Relaxed crystal structures

Na2Si2S5 (Cmcm), relaxed in r2SCAN:
{"group": "Cmcm", "cell": {"a": 12.755, "b": 12.694, "c": 10.434}, "sites": [["Na", "8g", 0.3387, 0.7445, 0.25], ["Na", "8e", 0.3482, 0, 0], ["Si", "8g", 0.1352, 0.9482, 0.25], ["Si", "8f", 0, 0.7534, 0.4157], ["S", "4c", 0, 0.0475, 0.25], ["S", "4c", 0, 0.6548, 0.25], ["S", "16h", 0.1396, 0.8494, 0.4181], ["S", "8g", 0.267, 0.0402, 0.25], ["S", "8f", 0, 0.6593, 0.5767]]}
